Relaxed surfaces of Ba2CuSi (R3m)

Miller indices refer to the conventional cell with roughly a = 4.4 Å, c = 26.3 Å. A slab's termination, or an adsorbate's site, needn't be the most stable one. Unless it was free, the lattice is the bulk crystal's, which may come from another functional.

A (0001) slab (4 Ba, 2 Cu and 2 Si atoms), relaxed in r2SCAN+rVV10 with the first 2 atoms held:
8
Lattice="4.3546 0 0 -2.1773 3.7712 0 0 0 28.878" pbc="T T F"
Ba 0 0 12.19
Ba 0 2.514 16.688
Ba 0 0 7.956
Cu 2.177 1.257 10.028
Si 0 2.514 10.014
Cu 0 0 18.857
Si 2.177 1.257 18.876
Ba 0 2.514 20.935
